Relaxed structures from a DFT study of these cases:
- (ethylcyclopentadienyl)(pyrrolyl)ruthenium adsorbed on methylated amorphous SiO2 (a model of SiOCH), with 2.8 Si-CH3 and 1.4 OH per nm²
- the reaction O-H* + Ru(EtCp)(NC4H4) → O-Ru(EtCp)* + pyrrole (Ru(EtCp)(NC4H4) = (ethylcyclopentadienyl)(pyrrolyl)ruthenium) on methylated amorphous SiO2 (a model of SiOCH), with 2.8 Si-CH3 and 1.4 OH per nm²
- the reaction O-H* + Ru(EtCp)(NC4H4) → O-Ru(NC4H4)* + EtCpH (Ru(EtCp)(NC4H4) = (ethylcyclopentadienyl)(pyrrolyl)ruthenium) on methylated amorphous SiO2 (a model of SiOCH), with 2.8 Si-CH3 and 1.4 OH per nm²

They can include metastable forms and reference structures, such as a clean host or a free molecule. Learned potentials proposed many of the starting structures, and made any amorphous part.

A slab (C15H33NO56RuSi29), relaxed in r2SCAN+rVV10 with the first 34 atoms held:
135
Lattice="12.0481 0 0 -0.1842 12.0409 0 0 0 32.5" pbc="T T F"
H 6.495 8.504 6
H 1.397 2.37 6.221
H 5.891 4.253 6.189
H 11.44 11.547 6.236
O 0.269 11.59 6.618
O 0.771 2.226 6.933
O 8.161 3.645 7.092
H 10.634 4.226 7.212
Si 6.606 3.958 7.436
Si 6.571 8.685 7.449
Si 0.771 0.764 7.654
O 7.192 10.182 7.744
H 2.94 4.14 7.884
Si 9.444 3.98 8.027
O 5.941 2.668 8.148
O 7.549 7.546 8.092
O 5.076 8.57 8.086
O 2.237 0.405 8.21
O 6.488 5.182 8.481
O 9.145 0.083 8.704
O 11.695 0.874 8.784
O 9.067 5.368 8.81
O 3.884 10.753 8.875
O 9.703 2.679 8.951
Si 7.654 6.183 8.968
Si 7.948 10.878 9
Si 3.326 0.06 9.346
Si 10.2 1.178 9.301
Si 4.285 9.267 9.312
O 8.806 9.659 9.647
O 2.968 8.441 9.835
O 6.863 11.426 10.101
O 5.329 9.28 10.562
O 2.308 11.819 10.685
Si 3.013 4.296 9.331
O 3.011 5.892 9.468
O 4.474 1.164 9.664
Si 5.368 2.516 9.671
O 4.381 3.745 9.99
O 1.801 3.597 10.154
O 7.304 6.467 10.515
Si 2.848 7.023 10.579
O 6.537 2.64 10.81
O 10.328 1.086 10.903
Si 9.2 9.484 11.214
O 1.407 6.79 11.289
O 10.677 10.031 11.479
O 11.731 3.249 11.555
O 4.134 7.032 11.583
Si 1.301 3.313 11.672
O 9.018 7.969 11.72
Si 7.093 11.472 11.715
Si 10.472 2.318 11.943
O 9.049 3.154 11.882
Si 7.674 7.094 11.95
Si 4.97 8.399 11.916
O 7.938 0.852 12.038
Si 7.583 2.415 12.035
Si 2 0.296 12.127
O 8.169 10.35 12.099
O 1.978 1.929 12.22
O 0.311 11.839 12.324
O 6.408 7.966 12.519
O 1.69 4.573 12.646
Si 1.159 6.117 12.751
Si 11.436 10.608 12.782
O 5.867 11.291 12.757
O 3.982 9.254 12.865
O 7.996 5.962 13.03
O 0.3 9.36 13.257
O 2.732 11.619 13.259
O 10.765 1.798 13.428
O 11.697 6.127 13.351
O 7.072 2.747 13.54
H 9.223 3.896 13.734
O 1.934 7.166 13.74
Si 3.354 10.28 13.949
O 10.421 11.225 13.893
Si 1.136 8.478 14.327
Si 5.957 11.268 14.423
Si 10.322 0.684 14.529
O 9.174 4.286 14.617
Si 8.5 5.775 14.568
H 7.012 9.124 14.738
H 8.257 10.368 14.723
O 8.741 0.933 14.767
Si 7.396 1.844 14.9
Si 11.295 6.491 14.926
O 9.704 6.819 14.946
O 2.269 9.493 14.875
O 6.194 0.75 14.96
O 4.518 10.727 14.951
H 3.028 1.111 15.109
C 7.252 10.137 15.065
H 6.224 5.488 15.435
O 0.052 7.869 15.36
C 7.104 6.062 15.728
H 6.835 7.12 15.702
H 11.425 4.186 15.783
O 11.081 0.872 15.914
H -0.013 1.181 15.989
C 2.774 1.656 16.003
H 0.873 5.091 16.076
C 11.83 5.156 16.07
H 7.237 10.158 16.158
N 1.454 1.824 16.392
C 7.377 2.758 16.493
H 6.609 3.528 16.531
H 8.341 3.22 16.693
H 4.717 2.374 16.823
H 7.365 5.813 16.757
H 0.267 10.286 16.753
C 3.644 2.338 16.894
H 11.51 5.382 17.091
H 3.005 10.099 17.107
H 7.167 2.029 17.28
C 1.479 2.597 17.543
C 0.144 10.364 17.835
C 2.815 2.946 17.88
Ru 2.53 0.764 17.96
H 0.558 2.894 18.019
H 10.911 8.618 17.951
C 2.736 10.665 17.984
H 11.377 11.074 17.996
H 0.571 8.271 18.226
C 11.825 8.996 18.414
C 1.398 10.903 18.44
H 3.129 3.555 18.712
H 4.715 11.342 18.783
C 3.639 11.327 18.869
H 11.669 9.058 19.493
C 1.488 11.705 19.623
C 2.867 11.974 19.885
H 0.833 0.014 20.206
H 3.442 0.516 20.704

A slab (C15H33NO56RuSi29), relaxed in r2SCAN+rVV10 with the first 34 atoms held:
135
Lattice="12.0481 0 0 -0.1842 12.0409 0 0 0 32.5" pbc="T T F"
H 6.495 8.504 6
H 1.397 2.37 6.221
H 5.891 4.253 6.189
H 11.44 11.547 6.236
O 0.269 11.59 6.618
O 0.771 2.226 6.933
O 8.161 3.645 7.092
H 10.634 4.226 7.212
Si 6.606 3.958 7.436
Si 6.571 8.685 7.449
Si 0.771 0.764 7.654
O 7.192 10.182 7.744
H 2.94 4.14 7.884
Si 9.444 3.98 8.027
O 5.941 2.668 8.148
O 7.549 7.546 8.092
O 5.076 8.57 8.086
O 2.237 0.405 8.21
O 6.488 5.182 8.481
O 9.145 0.083 8.704
O 11.695 0.874 8.784
O 9.067 5.368 8.81
O 3.884 10.753 8.875
O 9.703 2.679 8.951
Si 7.654 6.183 8.968
Si 7.948 10.878 9
Si 3.326 0.06 9.346
Si 10.2 1.178 9.301
Si 4.285 9.267 9.312
O 8.806 9.659 9.647
O 2.968 8.441 9.835
O 6.863 11.426 10.101
O 5.329 9.28 10.562
O 2.308 11.819 10.685
Si 3.012 4.298 9.332
O 3.008 5.893 9.469
O 4.474 1.164 9.665
Si 5.368 2.517 9.672
O 4.381 3.745 9.99
O 1.8 3.603 10.159
O 7.298 6.47 10.512
Si 2.847 7.024 10.581
O 6.537 2.642 10.813
O 10.322 1.085 10.905
Si 9.199 9.482 11.215
O 1.408 6.795 11.295
O 10.676 10.027 11.483
O 11.727 3.246 11.553
O 4.134 7.031 11.584
Si 1.295 3.317 11.674
O 9.012 7.968 11.722
Si 7.091 11.469 11.714
O 9.048 3.146 11.898
Si 7.666 7.094 11.949
Si 4.965 8.401 11.916
O 7.926 0.851 12.046
Si 10.473 2.312 11.952
Si 7.577 2.415 12.043
Si 1.995 0.297 12.122
O 8.17 10.351 12.098
O 1.976 1.931 12.218
O 0.304 11.847 12.316
O 6.403 7.969 12.52
O 1.674 4.577 12.654
O 5.861 11.276 12.746
Si 1.147 6.126 12.757
Si 11.433 10.614 12.784
O 3.967 9.252 12.858
O 7.978 5.953 13.023
O 11.679 6.145 13.341
O 0.309 9.374 13.257
O 2.721 11.616 13.258
O 10.783 1.8 13.439
O 7.06 2.75 13.547
H 9.229 3.892 13.72
O 1.918 7.169 13.754
Si 3.347 10.278 13.949
O 10.42 11.232 13.896
Si 1.126 8.49 14.339
Si 5.96 11.253 14.41
Si 10.331 0.688 14.542
O 9.182 4.283 14.603
Si 8.487 5.762 14.559
H 7.029 9.112 14.734
H 8.263 10.367 14.721
O 8.748 0.95 14.762
O 6.202 0.733 14.946
H 2.434 1.211 14.852
Si 7.392 1.839 14.902
Si 11.268 6.512 14.914
O 9.674 6.826 14.932
O 2.267 9.496 14.886
O 4.522 10.715 14.941
C 7.258 10.129 15.059
H 6.239 5.37 15.436
O 0.024 7.888 15.357
H 4.424 2.886 15.62
C 2.438 1.885 15.691
C 7.083 6.001 15.72
H 6.752 7.041 15.679
H 11.406 4.208 15.779
O 11.074 0.84 15.937
H 0.855 5.119 16.038
H 11.956 1.282 16.141
C 3.467 2.77 16.101
C 11.813 5.18 16.054
H 7.239 10.152 16.151
N 1.331 2.007 16.515
C 7.342 2.721 16.513
H 6.432 3.302 16.656
H 8.207 3.361 16.662
H 7.357 5.779 16.752
H 0.43 10.967 16.947
H 11.513 5.409 17.08
H 3.18 10.514 17.093
C 2.971 3.454 17.248
H 7.354 1.942 17.281
C 1.66 2.948 17.475
H 1.071 9.43 17.545
H 5.387 11.99 17.504
Ru 3.026 1.299 17.69
H 3.476 4.212 17.826
C 0.451 10.29 17.802
C 3.319 11.227 17.889
H 11.483 9.929 17.962
C 4.494 12.006 18.11
H 0.941 3.247 18.221
C 2.347 11.58 18.881
C 0.976 10.998 19.044
C 4.443 0.805 19.244
H 0.29 11.796 19.342
C 3.122 0.537 19.719
H 5.138 1.519 19.661
H 1.004 10.292 19.884
H 2.638 1.018 20.557

A slab (C15H33NO56RuSi29), relaxed in r2SCAN+rVV10 with the first 34 atoms held:
135
Lattice="12.0481 0 0 -0.1842 12.0409 0 0 0 32.5" pbc="T T F"
H 6.495 8.504 6
H 1.397 2.37 6.221
H 5.891 4.253 6.189
H 11.44 11.547 6.236
O 0.269 11.59 6.618
O 0.771 2.226 6.933
O 8.161 3.645 7.092
H 10.634 4.226 7.212
Si 6.606 3.958 7.436
Si 6.571 8.685 7.449
Si 0.771 0.764 7.654
O 7.192 10.182 7.744
H 2.94 4.14 7.884
Si 9.444 3.98 8.027
O 5.941 2.668 8.148
O 7.549 7.546 8.092
O 5.076 8.57 8.086
O 2.237 0.405 8.21
O 6.488 5.182 8.481
O 9.145 0.083 8.704
O 11.695 0.874 8.784
O 9.067 5.368 8.81
O 3.884 10.753 8.875
O 9.703 2.679 8.951
Si 7.654 6.183 8.968
Si 7.948 10.878 9
Si 3.326 0.06 9.346
Si 10.2 1.178 9.301
Si 4.285 9.267 9.312
O 8.806 9.659 9.647
O 2.968 8.441 9.835
O 6.863 11.426 10.101
O 5.329 9.28 10.562
O 2.308 11.819 10.685
Si 3.02 4.301 9.332
O 3.014 5.895 9.471
O 4.474 1.164 9.663
Si 5.371 2.513 9.673
O 4.388 3.746 9.991
O 1.806 3.608 10.158
O 7.295 6.47 10.51
Si 2.852 7.025 10.585
O 6.541 2.625 10.817
O 10.331 1.088 10.905
Si 9.207 9.472 11.208
O 1.415 6.792 11.305
O 11.731 3.262 11.548
O 10.693 10.008 11.451
O 4.139 7.033 11.586
Si 1.302 3.321 11.671
O 9.018 7.959 11.717
Si 7.099 11.461 11.715
Si 10.479 2.325 11.94
O 9.051 3.146 11.889
Si 7.666 7.093 11.946
Si 4.969 8.404 11.919
Si 7.586 2.405 12.045
Si 2.006 0.296 12.131
O 7.942 0.84 12.061
O 8.183 10.344 12.091
O 1.967 1.931 12.213
O 0.315 11.834 12.329
O 6.409 7.974 12.518
O 1.68 4.574 12.662
O 5.873 11.262 12.748
Si 1.158 6.125 12.769
Si 11.436 10.595 12.758
O 3.974 9.247 12.869
O 7.969 5.947 13.017
O 0.295 9.355 13.256
O 2.743 11.618 13.252
O 10.796 1.81 13.431
O 11.694 6.136 13.362
O 7.089 2.743 13.552
H 9.219 3.909 13.747
O 1.928 7.17 13.765
O 10.37 11.213 13.825
Si 3.356 10.285 13.953
Si 1.13 8.491 14.344
Si 5.975 11.236 14.414
Si 10.351 0.659 14.489
O 9.182 4.313 14.625
Si 8.48 5.791 14.557
H 7.055 9.094 14.712
H 8.279 10.355 14.721
O 8.809 0.999 14.833
O 6.253 0.711 14.948
Si 7.409 1.845 14.916
H 1.324 2.433 14.902
Si 11.254 6.529 14.921
O 9.666 6.868 14.894
O 2.26 9.513 14.881
O 4.533 10.714 14.948
C 7.273 10.107 15.052
H 6.227 5.433 15.438
O 0.031 7.89 15.367
C 2.058 2.267 15.677
H 11.514 4.207 15.689
C 7.083 6.047 15.721
H 6.772 7.093 15.688
O 11.275 0.639 15.802
H 2.042 0.043 15.933
H 2.784 4.339 16.124
C 11.699 5.196 16.105
H 7.248 10.117 16.145
C 2.464 0.999 16.203
H 11.772 1.376 16.187
C 2.836 3.279 16.318
H 0.698 5.26 16.403
C 7.297 2.763 16.499
H 6.402 3.382 16.534
H 8.169 3.383 16.687
H 7.356 5.815 16.751
H 11.096 5.292 17.012
C 3.496 1.218 17.169
C 3.717 2.632 17.236
H 7.212 2.017 17.294
H 2.941 10.468 17.332
H 4.952 11.959 17.386
Ru 1.671 2.215 17.818
H 10.784 2.726 17.808
H 4.422 3.119 17.892
C 4.237 0.184 17.954
C 3.244 10.97 18.251
C 11.628 2.536 18.453
H 11.711 0.287 18.635
H 3.838 10.263 18.833
H 2.351 11.223 18.825
H 4.579 0.64 18.888
C 0.053 1.261 18.888
H 0.344 4.572 19.021
C 0.409 3.499 19.094
N 1.114 1.394 19.762
C 1.332 2.754 19.881
H 2.102 3.13 20.536

A slab (C15H33NO56RuSi29), relaxed in r2SCAN+rVV10 with the first 34 atoms held:
135
Lattice="12.0481 0 0 -0.1842 12.0409 0 0 0 32.5" pbc="T T F"
H 6.495 8.504 6
H 1.397 2.37 6.221
H 5.891 4.253 6.189
H 11.44 11.547 6.236
O 0.269 11.59 6.618
O 0.771 2.226 6.933
O 8.161 3.645 7.092
H 10.634 4.226 7.212
Si 6.606 3.958 7.436
Si 6.571 8.685 7.449
Si 0.771 0.764 7.654
O 7.192 10.182 7.744
H 2.94 4.14 7.884
Si 9.444 3.98 8.027
O 5.941 2.668 8.148
O 7.549 7.546 8.092
O 5.076 8.57 8.086
O 2.237 0.405 8.21
O 6.488 5.182 8.481
O 9.145 0.083 8.704
O 11.695 0.874 8.784
O 9.067 5.368 8.81
O 3.884 10.753 8.875
O 9.703 2.679 8.951
Si 7.654 6.183 8.968
Si 7.948 10.878 9
Si 3.326 0.06 9.346
Si 10.2 1.178 9.301
Si 4.285 9.267 9.312
O 8.806 9.659 9.647
O 2.968 8.441 9.835
O 6.863 11.426 10.101
O 5.329 9.28 10.562
O 2.308 11.819 10.685
Si 3.013 4.296 9.332
O 3.009 5.892 9.468
O 4.473 1.164 9.664
Si 5.368 2.516 9.671
O 4.382 3.745 9.99
O 1.801 3.596 10.154
O 7.303 6.466 10.515
Si 2.848 7.023 10.579
O 6.537 2.638 10.811
O 10.328 1.086 10.903
Si 9.2 9.483 11.214
O 1.408 6.792 11.29
O 10.679 10.026 11.48
O 11.729 3.253 11.552
O 4.134 7.032 11.583
Si 1.299 3.313 11.671
O 9.017 7.968 11.72
Si 7.093 11.471 11.715
Si 10.471 2.321 11.941
O 9.047 3.154 11.881
Si 4.97 8.399 11.915
O 7.939 0.851 12.038
Si 7.582 2.414 12.035
Si 7.673 7.093 11.95
Si 1.999 0.295 12.127
O 8.17 10.349 12.098
O 1.973 1.928 12.22
O 0.313 11.832 12.327
O 6.407 7.966 12.519
O 1.69 4.573 12.646
Si 1.159 6.119 12.752
Si 11.433 10.604 12.786
O 5.867 11.291 12.756
O 3.98 9.253 12.863
O 7.995 5.963 13.032
O 0.289 9.355 13.272
O 2.733 11.62 13.26
O 10.765 1.801 13.425
O 11.697 6.128 13.351
O 7.071 2.746 13.54
H 9.215 3.894 13.735
O 1.933 7.167 13.742
Si 3.352 10.28 13.949
O 10.414 11.227 13.89
Si 1.134 8.476 14.338
Si 5.958 11.268 14.422
Si 10.324 0.686 14.526
O 9.167 4.282 14.619
Si 8.499 5.774 14.57
H 7.021 9.126 14.729
H 8.26 10.375 14.73
O 8.744 0.938 14.772
Si 7.396 1.844 14.901
Si 11.297 6.483 14.928
O 9.707 6.812 14.95
O 2.268 9.494 14.877
O 4.52 10.724 14.948
O 6.196 0.749 14.96
H 3.035 1.158 15.112
C 7.254 10.138 15.064
H 6.219 5.499 15.433
O 0.057 7.857 15.375
C 7.103 6.066 15.729
H 6.842 7.126 15.709
H 11.424 4.169 15.761
O 11.094 0.869 15.905
H 0.001 1.177 15.989
C 2.772 1.694 16.01
H 0.877 5.065 16.055
C 11.834 5.135 16.056
H 7.231 10.152 16.157
N 1.452 1.808 16.418
C 7.373 2.759 16.494
H 6.617 3.542 16.525
H 8.342 3.207 16.702
H 4.696 2.486 16.808
H 7.362 5.81 16.757
H 0.328 10.483 16.778
C 3.626 2.409 16.892
H 11.522 5.347 17.082
H 3.155 10.166 17.064
H 7.146 2.035 17.281
C 1.462 2.576 17.573
C 2.787 2.978 17.892
C 0.319 10.292 17.855
H 10.214 10.385 17.934
Ru 2.597 0.786 17.965
H 0.363 9.202 17.963
C 2.889 10.709 17.956
H 0.536 2.831 18.064
H 11.004 11.9 18.347
C 11.07 10.817 18.453
C 1.558 10.877 18.46
H 3.088 3.594 18.724
H 4.862 11.464 18.697
C 3.792 11.4 18.819
H 10.988 10.56 19.512
C 1.651 11.676 19.645
C 3.025 12.004 19.864
H 0.821 11.992 20.258
H 3.599 0.559 20.675

A slab (C15H33NO56RuSi29), relaxed in r2SCAN+rVV10 with the first 34 atoms held:
135
Lattice="12.0481 0 0 -0.1842 12.0409 0 0 0 32.5" pbc="T T F"
H 6.495 8.504 6
H 1.397 2.37 6.221
H 5.891 4.253 6.189
H 11.44 11.547 6.236
O 0.269 11.59 6.618
O 0.771 2.226 6.933
O 8.161 3.645 7.092
H 10.634 4.226 7.212
Si 6.606 3.958 7.436
Si 6.571 8.685 7.449
Si 0.771 0.764 7.654
O 7.192 10.182 7.744
H 2.94 4.14 7.884
Si 9.444 3.98 8.027
O 5.941 2.668 8.148
O 7.549 7.546 8.092
O 5.076 8.57 8.086
O 2.237 0.405 8.21
O 6.488 5.182 8.481
O 9.145 0.083 8.704
O 11.695 0.874 8.784
O 9.067 5.368 8.81
O 3.884 10.753 8.875
O 9.703 2.679 8.951
Si 7.654 6.183 8.968
Si 7.948 10.878 9
Si 3.326 0.06 9.346
Si 10.2 1.178 9.301
Si 4.285 9.267 9.312
O 8.806 9.659 9.647
O 2.968 8.441 9.835
O 6.863 11.426 10.101
O 5.329 9.28 10.562
O 2.308 11.819 10.685
Si 3.012 4.297 9.332
O 3.002 5.892 9.471
O 4.473 1.165 9.665
Si 5.368 2.518 9.671
O 4.382 3.747 9.989
O 1.803 3.592 10.155
O 7.301 6.471 10.512
Si 2.846 7.024 10.583
O 6.541 2.643 10.806
O 10.323 1.082 10.904
Si 9.199 9.485 11.215
O 1.407 6.792 11.298
O 10.673 10.038 11.49
O 11.731 3.244 11.552
O 4.135 7.031 11.581
Si 1.302 3.31 11.671
O 9.016 7.971 11.721
Si 7.089 11.469 11.715
Si 10.474 2.314 11.944
O 9.05 3.146 11.894
Si 7.67 7.094 11.949
Si 4.969 8.399 11.916
O 7.926 0.852 12.044
Si 7.577 2.417 12.037
Si 2.007 0.295 12.129
O 8.174 10.356 12.101
O 1.979 1.928 12.225
O 0.314 11.842 12.323
O 6.408 7.97 12.518
O 1.681 4.569 12.65
Si 1.152 6.115 12.759
Si 11.447 10.609 12.786
O 5.864 11.272 12.751
O 3.976 9.247 12.864
O 7.986 5.955 13.021
O 0.311 9.359 13.249
O 2.736 11.611 13.256
O 10.786 1.791 13.429
O 11.69 6.128 13.359
O 7.056 2.757 13.536
H 9.226 3.904 13.712
O 1.929 7.156 13.752
O 10.457 11.23 13.927
Si 3.355 10.275 13.954
Si 1.137 8.475 14.329
Si 5.964 11.248 14.417
Si 10.31 0.69 14.524
O 9.188 4.29 14.598
Si 8.491 5.769 14.56
H 7.043 9.111 14.731
H 8.271 10.37 14.733
O 8.74 0.966 14.755
O 6.204 0.731 14.941
Si 7.375 1.854 14.896
Si 11.272 6.51 14.928
O 9.68 6.833 14.929
O 2.269 9.486 14.874
O 4.526 10.711 14.95
H 3.44 1.139 15.011
C 7.265 10.127 15.063
H 1.1 2.434 15.411
H 6.238 5.393 15.436
O 0.033 7.89 15.355
C 7.088 6.017 15.717
H 6.766 7.06 15.674
C 3.137 1.647 15.911
H 11.353 4.233 15.867
O 11.002 0.926 15.952
C 1.893 2.31 16.135
H 0.835 5.107 16.083
C 11.795 5.2 16.102
H 11.942 0.789 16.161
H 7.237 10.143 16.156
C 7.323 2.747 16.497
H 0.236 10.529 16.502
H 6.41 3.331 16.612
H 8.187 3.388 16.644
H 7.358 5.797 16.751
C 3.918 1.776 17.093
H 11.509 5.478 17.12
H 4.891 1.337 17.242
H 7.326 1.981 17.277
H 2.817 10 17.258
C 0.744 10.878 17.387
C 1.919 2.86 17.456
Ru 2.103 0.703 17.6
C 2.08 10.587 17.782
H 1.126 3.421 17.925
C 3.175 2.534 18.058
C 0.186 11.666 18.436
H 11.416 0.019 18.488
N 2.367 11.147 19.012
H 4.083 3.954 19.337
C 3.637 2.955 19.418
C 1.217 11.803 19.407
H 5.562 1.953 19.467
H 4.231 0.988 20.106
C 4.64 1.998 20.051
H 2.762 3.067 20.065
H 1.356 0.264 20.361
H 4.905 2.327 21.056

A slab (C15H33NO56RuSi29), relaxed in r2SCAN+rVV10 with the first 34 atoms held:
135
Lattice="12.0481 0 0 -0.1842 12.0409 0 0 0 32.5" pbc="T T F"
H 6.495 8.504 6
H 1.397 2.37 6.221
H 5.891 4.253 6.189
H 11.44 11.547 6.236
O 0.269 11.59 6.618
O 0.771 2.226 6.933
O 8.161 3.645 7.092
H 10.634 4.226 7.212
Si 6.606 3.958 7.436
Si 6.571 8.685 7.449
Si 0.771 0.764 7.654
O 7.192 10.182 7.744
H 2.94 4.14 7.884
Si 9.444 3.98 8.027
O 5.941 2.668 8.148
O 7.549 7.546 8.092
O 5.076 8.57 8.086
O 2.237 0.405 8.21
O 6.488 5.182 8.481
O 9.145 0.083 8.704
O 11.695 0.874 8.784
O 9.067 5.368 8.81
O 3.884 10.753 8.875
O 9.703 2.679 8.951
Si 7.654 6.183 8.968
Si 7.948 10.878 9
Si 3.326 0.06 9.346
Si 10.2 1.178 9.301
Si 4.285 9.267 9.312
O 8.806 9.659 9.647
O 2.968 8.441 9.835
O 6.863 11.426 10.101
O 5.329 9.28 10.562
O 2.308 11.819 10.685
Si 3.013 4.297 9.332
O 3.01 5.892 9.466
O 4.474 1.164 9.665
Si 5.368 2.516 9.672
O 4.382 3.745 9.99
O 1.801 3.6 10.157
O 7.3 6.466 10.514
Si 2.847 7.022 10.578
O 6.537 2.639 10.813
O 10.325 1.087 10.904
Si 9.196 9.481 11.216
O 1.408 6.79 11.29
O 10.673 10.025 11.488
O 11.728 3.25 11.553
O 4.134 7.031 11.58
Si 1.297 3.315 11.673
O 9.011 7.966 11.722
Si 7.092 11.471 11.714
Si 10.472 2.317 11.948
O 9.047 3.15 11.893
Si 4.965 8.4 11.915
O 7.934 0.85 12.043
Si 7.579 2.414 12.041
Si 7.665 7.092 11.951
Si 1.994 0.294 12.123
O 8.167 10.348 12.099
O 1.973 1.928 12.22
O 0.304 11.839 12.317
O 6.402 7.968 12.519
O 1.683 4.574 12.651
O 5.862 11.286 12.748
Si 1.154 6.122 12.753
Si 11.433 10.61 12.788
O 3.971 9.253 12.859
O 7.976 5.958 13.034
O 11.688 6.138 13.34
O 0.303 9.366 13.265
O 2.721 11.615 13.258
O 10.777 1.801 13.433
O 7.064 2.745 13.545
H 9.214 3.895 13.74
O 1.926 7.168 13.746
Si 3.348 10.278 13.949
O 10.424 11.232 13.901
Si 1.132 8.482 14.339
Si 5.958 11.26 14.412
Si 10.332 0.691 14.54
O 9.155 4.283 14.624
Si 8.488 5.774 14.57
H 7.038 9.12 14.691
O 8.75 0.945 14.77
H 2.712 1.282 14.835
H 8.263 10.382 14.753
Si 7.397 1.841 14.906
Si 11.282 6.498 14.915
O 9.692 6.823 14.932
O 2.271 9.492 14.885
O 4.521 10.721 14.941
O 6.204 0.738 14.954
C 7.252 10.126 15.056
O 0.041 7.87 15.363
H 6.234 5.46 15.494
C 2.598 1.904 15.707
H 6.816 7.111 15.716
H 11.409 4.185 15.754
C 7.108 6.06 15.75
O 11.084 0.871 15.928
H 4.523 3.007 15.885
H 0.858 5.09 16.041
C 11.815 5.153 16.046
H 12.016 1.23 16.066
H 7.203 10.111 16.148
C 3.532 2.816 16.26
N 1.416 1.92 16.429
C 7.36 2.742 16.507
H 6.61 3.529 16.547
H 8.331 3.177 16.734
H 7.404 5.833 16.776
H 0.401 11.001 16.949
H 11.506 5.368 17.071
H 3.173 10.455 17.096
H 7.112 2.009 17.279
C 2.897 3.405 17.391
C 1.602 2.82 17.464
H 1.027 9.433 17.48
H 5.39 11.901 17.537
Ru 3.04 1.238 17.722
C 0.419 10.289 17.776
H 11.449 9.931 17.927
C 3.313 11.159 17.901
H 3.305 4.151 18.054
C 4.494 11.923 18.137
H 0.8 3.036 18.152
C 2.337 11.512 18.89
C 0.961 10.94 19.04
C 4.444 0.714 19.276
H 0.287 11.735 19.375
C 3.117 0.455 19.741
H 5.144 1.416 19.705
H 0.985 10.201 19.851
H 2.634 0.931 20.581

A slab (C11H28O56RuSi29), relaxed in r2SCAN+rVV10 with the first 34 atoms held:
125
Lattice="12.0481 0 0 -0.1842 12.0409 0 0 0 32.5" pbc="T T F"
H 6.495 8.504 6
H 1.397 2.37 6.221
H 5.891 4.253 6.189
H 11.44 11.547 6.236
O 0.269 11.59 6.618
O 0.771 2.226 6.933
O 8.161 3.645 7.092
H 10.634 4.226 7.212
Si 6.606 3.958 7.436
Si 6.571 8.685 7.449
Si 0.771 0.764 7.654
O 7.192 10.182 7.744
H 2.94 4.14 7.884
Si 9.444 3.98 8.027
O 5.941 2.668 8.148
O 7.549 7.546 8.092
O 5.076 8.57 8.086
O 2.237 0.405 8.21
O 6.488 5.182 8.481
O 9.145 0.083 8.704
O 11.695 0.874 8.784
O 9.067 5.368 8.81
O 3.884 10.753 8.875
O 9.703 2.679 8.951
Si 7.654 6.183 8.968
Si 7.948 10.878 9
Si 3.326 0.06 9.346
Si 10.2 1.178 9.301
Si 4.285 9.267 9.312
O 8.806 9.659 9.647
O 2.968 8.441 9.835
O 6.863 11.426 10.101
O 5.329 9.28 10.562
O 2.308 11.819 10.685
Si 3.019 4.298 9.33
O 3.017 5.893 9.467
O 4.474 1.163 9.661
Si 5.369 2.513 9.671
O 4.387 3.745 9.991
O 1.804 3.6 10.149
O 7.306 6.46 10.517
Si 2.848 7.023 10.577
O 6.534 2.619 10.817
O 10.325 1.088 10.903
Si 9.2 9.482 11.213
O 1.402 6.791 11.28
O 11.726 3.263 11.531
O 10.676 10.032 11.478
O 4.129 7.033 11.585
Si 1.296 3.315 11.663
O 9.02 7.966 11.718
Si 7.093 11.467 11.714
Si 10.467 2.336 11.926
O 9.038 3.158 11.865
Si 7.675 7.09 11.95
Si 4.966 8.401 11.917
Si 7.583 2.406 12.04
Si 2.002 0.297 12.131
O 7.944 0.841 12.064
O 8.165 10.341 12.098
O 1.967 1.931 12.211
O 0.312 11.837 12.327
O 6.406 7.959 12.515
O 1.682 4.576 12.64
Si 1.152 6.121 12.744
O 5.861 11.278 12.744
Si 11.424 10.618 12.784
O 3.979 9.251 12.871
O 8.007 5.967 13.038
O 0.267 9.364 13.285
O 2.732 11.616 13.26
O 10.759 1.832 13.414
O 11.692 6.129 13.351
O 7.085 2.742 13.547
O 1.924 7.175 13.73
H 9.218 3.885 13.768
O 10.388 11.25 13.871
Si 3.351 10.283 13.957
Si 1.13 8.484 14.333
Si 5.966 11.239 14.407
Si 10.36 0.714 14.52
H 7.13 9.12 14.529
O 9.165 4.289 14.644
Si 8.501 5.781 14.579
H 8.277 10.42 14.83
O 8.806 1.018 14.869
Si 7.402 1.855 14.92
Si 11.303 6.476 14.931
O 2.262 9.496 14.881
O 4.528 10.718 14.95
O 6.258 0.707 14.955
O 9.713 6.815 14.966
C 7.26 10.085 15.02
H 6.223 5.501 15.429
O 0.062 7.854 15.377
C 7.098 6.08 15.727
H 6.828 7.138 15.691
O 11.303 0.877 15.802
H 11.45 4.159 15.752
H 0.888 5.074 16.065
C 11.845 5.127 16.057
H 7.12 9.942 16.094
C 7.226 2.786 16.491
H 6.326 3.402 16.49
H 8.088 3.408 16.714
H 7.347 5.834 16.759
H 10.115 9.405 16.824
H 11.519 5.328 17.08
H 7.113 2.044 17.284
H 0.713 9.328 17.347
Ru 11.416 11.84 17.37
C 10.62 9.942 17.616
H 8.164 11.245 17.605
C -0.021 9.892 17.9
C 10.009 10.855 18.552
C 8.559 11.206 18.624
H 8.994 1.302 18.858
C 0.239 10.747 19.011
H 8.029 10.388 19.129
C 8.463 0.479 19.341
H 7.396 0.706 19.325
H 1.211 10.961 19.427
C 11.06 11.341 19.409
H 11.13 0.041 20.185
H 8.775 0.438 20.386
